Relaxed surfaces of BeZnSe2O8 (P-4)

Miller indices refer to the conventional cell with roughly a = 4.8 Å, c = 7.7 Å. A slab's termination, or an adsorbate's site, needn't be the most stable one. Unless it was free, the lattice is the bulk crystal's, which may come from another functional.

A (100) slab (3 Be, 24 O, 6 Se and 3 Zn atoms), relaxed in r2SCAN with the first 16 atoms held:
36
Lattice="4.7574 0 0 0 7.7176 0 0 0 28.0943" pbc="T T F"
O 3.659 5.066 11.236
O 0.738 6.9 11.61
O 1.59 2.651 11.727
O 3.541 0.818 12.088
Be 0 0 12.826
Se 2.379 1.721 12.826
O 1.216 0.818 13.564
O 3.167 2.651 13.924
O 4.019 6.9 14.042
O 1.098 5.066 14.416
Zn 2.379 3.859 15.205
Se 0 5.997 15.205
O 3.659 5.066 15.993
O 0.738 6.9 16.367
O 1.59 2.651 16.485
O 3.541 0.818 16.845
O 1.664 2.637 6.705
O 3.617 0.834 7.332
Se 2.358 1.794 7.854
Be 4.614 0.31 8.391
O 1.308 0.729 8.633
O 3.103 2.651 9.07
O 4.006 6.924 9.328
O 1.096 5.071 9.655
Zn 2.395 3.826 10.395
Se 0.008 5.988 10.46
Se 2.362 1.7 17.584
Be 4.74 7.697 17.585
O 1.199 0.801 18.306
O 3.136 2.572 18.752
O 4.062 6.837 18.765
O 1.03 4.887 18.929
Zn 2.678 4.247 19.501
Se 0.21 6.002 19.894
O 3.85 5.065 20.704
O 1.137 6.835 20.878

A (210) slab (10 Be, 80 O, 20 Se and 10 Zn atoms), relaxed in r2SCAN with the first 44 atoms held:
120
Lattice="10.6378 0 0 0 15.4353 0 0 0 24.5778" pbc="T T F"
O 4.527 2.651 10.375
O 10.424 5.066 10.433
O 4.527 10.369 10.375
O 10.424 12.784 10.433
O 9.714 0.818 10.919
O 9.714 8.535 10.919
O 5.013 6.9 11.085
O 5.013 14.618 11.085
Zn 1.064 3.859 11.225
Se 6.383 5.997 11.225
Zn 1.064 11.576 11.225
Se 6.383 13.714 11.225
O 7.752 6.9 11.365
O 7.752 14.618 11.365
O 3.051 0.818 11.531
O 3.051 8.535 11.531
O 2.342 5.066 12.018
O 2.342 12.784 12.018
O 8.239 2.651 12.075
O 8.239 10.369 12.075
Be 4.255 0 12.289
Se 9.574 1.721 12.289
Be 4.255 7.718 12.289
Se 9.574 9.439 12.289
O 0.271 2.651 12.503
O 0.271 10.369 12.503
O 6.169 5.066 12.56
O 6.169 12.784 12.56
O 5.459 0.818 13.047
O 5.459 8.535 13.047
O 0.758 6.9 13.212
O 0.758 14.618 13.212
Zn 7.446 3.859 13.353
Se 2.128 5.997 13.353
Zn 7.446 11.576 13.353
Se 2.128 13.714 13.353
O 3.497 6.9 13.493
O 3.497 14.618 13.493
O 9.434 0.818 13.659
O 9.434 8.535 13.659
O 8.724 5.066 14.145
O 8.724 12.784 14.145
O 3.984 2.651 14.202
O 3.984 10.369 14.202
O 7.663 0.475 6.569
Se 4.687 13.861 6.969
O 3.167 14.575 6.972
O 0.925 9.073 7.441
O 5.978 2.272 7.704
O 10.484 4.899 7.709
O 6.17 10.165 7.682
O 4.32 4.664 7.816
Zn 10.503 10.451 7.81
O 0.124 12.512 7.764
Se 6.801 0.845 7.851
Se 7.598 9.289 7.864
O 4.452 12.652 8.045
O 8.673 10.607 8.12
O 5.632 15.002 8.145
O 3.745 5.62 8.346
Be 1.656 8.132 8.299
Be 2.487 15.066 8.277
O 3.31 0.824 8.83
O 3.191 8.496 8.818
O 9.246 14.529 8.902
Se 10.481 5.866 8.975
O 1.232 6.815 9.028
O 9.168 6.885 8.965
Zn 5.617 11.343 9.037
Se 10.567 13.561 9.001
Zn 5.618 3.585 9.079
O 1.257 14.573 9.05
O 7.504 0.938 9.343
O 7.406 8.704 9.447
O 1.866 2.674 9.935
O 6.538 5.062 9.866
O 6.608 12.769 9.906
O 1.87 10.398 9.969
Be 8.48 7.757 10.13
Be 8.554 15.4 10.15
Se 3.179 1.744 10.191
Se 3.202 9.44 10.164
Be 0.029 0.039 14.449
Se 5.308 1.722 14.414
Be 10.595 7.683 14.429
Se 5.332 9.462 14.387
O 6.64 2.681 14.609
O 6.647 10.389 14.64
O 1.902 5.051 14.672
O 1.966 12.779 14.71
O 1.103 0.987 15.129
O 1.007 8.662 15.234
Zn 2.893 3.626 15.542
O 7.258 6.853 15.532
Zn 2.896 11.314 15.495
Se 8.585 5.841 15.579
Se 8.666 13.579 15.606
O 7.267 14.511 15.563
O 9.971 14.609 15.613
O 9.906 6.81 15.676
O 5.203 8.541 15.748
O 5.319 0.771 15.755
Be 6.853 0.404 16.278
Be 6.027 7.35 16.302
O 2.88 7.293 16.432
O 10.484 2.883 16.477
O 4.053 4.939 16.536
O 4.32 12.375 16.648
Se 0.924 1.562 16.717
Se 1.714 8.574 16.723
Zn 8.654 2.72 16.77
O 8.394 4.788 16.813
O 4.205 13.597 16.757
O 2.351 2.439 16.893
O 2.538 10.002 16.868
O 8.683 12.608 16.869
O 7.576 1.357 17.134
Se 3.823 6.15 17.61
O 5.344 6.86 17.606
O 0.853 8.21 18.008

A (210) slab (10 Be, 80 O, 20 Se and 10 Zn atoms), relaxed in r2SCAN with the first 44 atoms held:
120
Lattice="10.6378 0 0 0 15.4353 0 0 0 24.5778" pbc="T T F"
O 4.527 2.651 10.375
O 10.424 5.066 10.433
O 4.527 10.369 10.375
O 10.424 12.784 10.433
O 9.714 0.818 10.919
O 9.714 8.535 10.919
O 5.013 6.9 11.085
O 5.013 14.618 11.085
Zn 1.064 3.859 11.225
Se 6.383 5.997 11.225
Zn 1.064 11.576 11.225
Se 6.383 13.714 11.225
O 7.752 6.9 11.365
O 7.752 14.618 11.365
O 3.051 0.818 11.531
O 3.051 8.535 11.531
O 2.342 5.066 12.018
O 2.342 12.784 12.018
O 8.239 2.651 12.075
O 8.239 10.369 12.075
Be 4.255 0 12.289
Se 9.574 1.721 12.289
Be 4.255 7.718 12.289
Se 9.574 9.439 12.289
O 0.271 2.651 12.503
O 0.271 10.369 12.503
O 6.169 5.066 12.56
O 6.169 12.784 12.56
O 5.459 0.818 13.047
O 5.459 8.535 13.047
O 0.758 6.9 13.212
O 0.758 14.618 13.212
Zn 7.446 3.859 13.353
Se 2.128 5.997 13.353
Zn 7.446 11.576 13.353
Se 2.128 13.714 13.353
O 3.497 6.9 13.493
O 3.497 14.618 13.493
O 9.434 0.818 13.659
O 9.434 8.535 13.659
O 8.724 5.066 14.145
O 8.724 12.784 14.145
O 3.984 2.651 14.202
O 3.984 10.369 14.202
O 7.667 0.468 6.57
Se 4.686 13.858 6.968
O 3.167 14.575 6.972
O 0.932 9.08 7.434
O 5.984 2.268 7.702
O 10.498 4.913 7.709
O 6.174 10.169 7.681
O 4.327 4.613 7.795
Zn 10.505 10.451 7.809
O 0.127 12.512 7.764
Se 6.804 0.839 7.85
Se 7.6 9.291 7.866
O 4.45 12.65 8.046
O 8.676 10.607 8.124
O 5.633 14.999 8.143
O 3.775 5.613 8.268
Be 1.655 8.137 8.301
Be 2.488 15.066 8.277
O 3.311 0.824 8.829
O 3.192 8.498 8.818
O 9.247 14.528 8.902
Se 10.484 5.874 8.979
O 1.227 6.831 9.045
O 9.165 6.885 8.967
Zn 5.617 11.343 9.038
Se 10.568 13.561 9.001
Zn 5.63 3.576 9.082
O 1.258 14.573 9.051
O 7.505 0.935 9.342
O 7.405 8.707 9.449
O 1.865 2.672 9.936
O 6.537 5.061 9.866
O 6.609 12.769 9.906
O 1.87 10.398 9.969
Be 8.479 7.759 10.131
Se 3.179 1.744 10.19
Se 3.202 9.44 10.164
Be 8.555 15.398 10.15
Be 0.031 0.041 14.447
Se 5.308 1.722 14.414
Be 10.593 7.681 14.428
Se 5.331 9.462 14.387
O 6.641 2.68 14.608
O 6.646 10.389 14.641
O 1.902 5.051 14.672
O 1.975 12.78 14.713
O 1.104 0.99 15.129
O 1.005 8.652 15.236
Zn 2.895 3.627 15.54
O 7.252 6.854 15.527
Zn 2.882 11.295 15.496
O 7.281 14.548 15.533
Se 8.58 5.842 15.577
Se 8.663 13.591 15.599
O 9.981 14.603 15.611
O 9.901 6.81 15.676
O 5.199 8.541 15.749
O 5.318 0.782 15.761
Be 6.854 0.419 16.277
Be 6.023 7.349 16.301
O 4.72 13.343 16.329
O 2.878 7.283 16.436
O 10.472 2.89 16.456
O 4.061 4.935 16.532
Se 0.911 1.573 16.712
Se 1.706 8.559 16.728
Zn 8.644 2.732 16.77
O 8.384 4.793 16.814
O 4.187 12.327 16.785
O 2.337 2.452 16.896
O 2.526 9.987 16.875
O 8.648 12.63 16.869
O 7.578 1.362 17.144
Se 3.825 6.142 17.61
O 5.344 6.858 17.607
O 0.843 8.187 18.009

A (112) slab (5 Be, 40 O, 10 Se and 5 Zn atoms), relaxed in r2SCAN with the first 24 atoms held:
60
Lattice="6.728 0 0 0 10.2385 0 0 0 26.7831" pbc="T T F"
O 4.827 8.044 11.943
O 0.338 5.526 12.041
O 4.746 3.213 12.206
O 0.348 0.647 12.359
O 3.026 5.131 12.494
O 1.901 7.588 12.467
O 3.016 0.359 12.689
O 1.982 2.768 12.716
Se 1.682 6.009 12.861
Be 3.364 3.607 12.998
Zn 3.364 8.726 12.998
Se 1.682 1.204 13.135
O 1.463 5.834 14.478
O 3.702 3.315 14.577
O 1.382 1.002 14.742
O 3.712 8.675 14.894
O 6.39 2.921 15.03
O 5.265 5.377 15.002
O 6.38 8.387 15.225
O 5.346 0.558 15.252
Se 5.046 3.799 15.397
Be 0 1.396 15.534
Zn 0 6.516 15.534
Se 5.046 9.232 15.671
O 2.392 1.764 7.145
O 2.418 4.849 7.235
O 6.532 5.695 7.211
O 0.474 10.083 7.221
O 1.831 7.349 7.773
O 3.14 9.573 7.775
Se 1.832 0.374 7.86
Se 1.231 5.808 7.901
Zn 2.82 3.278 8.163
Be 3.015 8.142 8.307
O 1.713 0.689 9.501
O 1.223 5.337 9.517
O 3.889 7.599 9.471
O 3.57 3.052 9.869
O 6.228 2.607 10.046
O 6.507 7.383 10.042
O 5.335 9.807 9.952
O 5.29 5.069 10.245
Se 5.141 8.234 10.348
Zn 0.05 0.776 10.434
Be 0.007 5.804 10.461
Se 4.972 3.497 10.598
O 4.74 3.574 16.998
O 0.246 1.103 17.086
O 4.652 9.065 17.267
O 0.381 6.38 17.415
O 3.026 5.995 17.576
O 2.853 0.71 17.688
Zn 3.05 4.122 17.695
Be 3.157 9.436 17.669
O 2.014 8.438 17.822
Se 1.402 1.384 18.232
O 1.66 3.036 18.211
Se 1.735 6.843 18.25
O 0.965 0.854 19.659
O 1.597 6.633 19.816

A (001) slab (4 Be, 32 O, 8 Se and 4 Zn atoms), relaxed in r2SCAN:
48
Lattice="6.728 0 0 0 6.728 0 0 0 29.3753" pbc="T T F"
O 4.856 0.467 8.346
O 5.379 3.231 8.328
O 1.349 3.497 8.328
O 1.872 6.261 8.346
Se 5.248 1.873 9.128
Se 1.48 4.855 9.128
Zn 3.364 0 9.526
O 6.505 1.462 10.138
O 3.802 1.952 10.117
O 2.926 4.776 10.117
O 0.223 5.266 10.138
Be 0 0 10.821
Be 3.364 3.364 10.866
O 1.452 0.301 11.636
O 5.276 6.427 11.636
O 1.992 3.009 11.695
O 4.735 3.719 11.695
Se 1.695 1.651 12.569
Se 5.032 5.076 12.569
O 3.009 1.446 13.532
O 0.334 1.846 13.466
O 6.394 4.882 13.466
O 3.719 5.282 13.532
Zn 0 3.364 14.614
Zn 3.364 0 14.762
O 5.282 3.009 15.843
O 1.446 3.719 15.843
O 4.882 0.334 15.909
O 1.846 6.394 15.909
Se 5.076 1.695 16.806
Se 1.651 5.032 16.806
O 6.427 1.452 17.739
O 3.719 1.992 17.68
O 3.009 4.735 17.68
O 0.301 5.276 17.739
Be 3.364 3.364 18.509
Be 0 0 18.554
O 1.462 0.223 19.238
O 5.266 6.505 19.238
O 1.952 2.926 19.258
O 4.776 3.802 19.258
Zn 0 3.364 19.85
Se 1.873 1.48 20.247
Se 4.855 5.248 20.247
O 3.231 1.349 21.048
O 0.467 1.872 21.029
O 6.261 4.856 21.029
O 3.497 5.379 21.048
